Relaxed crystal structures

Mn11Sb8 (Pmn21), relaxed in r2SCAN:
{"group": "Pmn2_1", "cell": {"a": 5.779, "b": 15.282, "c": 17.298}, "sites": [["Mn", "2a", 0, 0.0162, 0], ["Mn", "2a", 0, 0.056, 0.2933], ["Mn", "2a", 0, 0.1706, 0.5662], ["Mn", "2a", 0, 0.2144, 0.1259], ["Mn", "2a", 0, 0.3127, 0.821], ["Mn", "2a", 0, 0.3625, 0.0358], ["Mn", "2a", 0, 0.4069, 0.3548], ["Mn", "2a", 0, 0.5254, 0.5576], ["Mn", "2a", 0, 0.5599, 0.2627], ["Mn", "2a", 0, 0.6513, 0.9936], ["Mn", "2a", 0, 0.7114, 0.4326], ["Mn", "2a", 0, 0.8122, 0.7319], ["Mn", "2a", 0, 0.8694, 0.5066], ["Mn", "2a", 0, 0.9071, 0.2015], ["Mn", "4b", 0.2348, 0.39, 0.1978], ["Mn", "4b", 0.2368, 0.897, 0.356], ["Mn", "4b", 0.2484, 0.8021, 0.9171], ["Mn", "4b", 0.2491, 0.312, 0.649], ["Sb", "2a", 0, 0.0381, 0.4571], ["Sb", "2a", 0, 0.1579, 0.7242], ["Sb", "2a", 0, 0.1998, 0.9595], ["Sb", "2a", 0, 0.2448, 0.2794], ["Sb", "2a", 0, 0.3342, 0.5035], ["Sb", "2a", 0, 0.4521, 0.7115], ["Sb", "2a", 0, 0.5218, 0.1057], ["Sb", "2a", 0, 0.6628, 0.8325], ["Sb", "2a", 0, 0.7077, 0.593], ["Sb", "2a", 0, 0.7509, 0.2825], ["Sb", "2a", 0, 0.8171, 0.061], ["Sb", "2a", 0, 0.9419, 0.8475], ["Sb", "4b", 0.2457, 0.4452, 0.9113], ["Sb", "4b", 0.247, 0.9464, 0.6427]]}
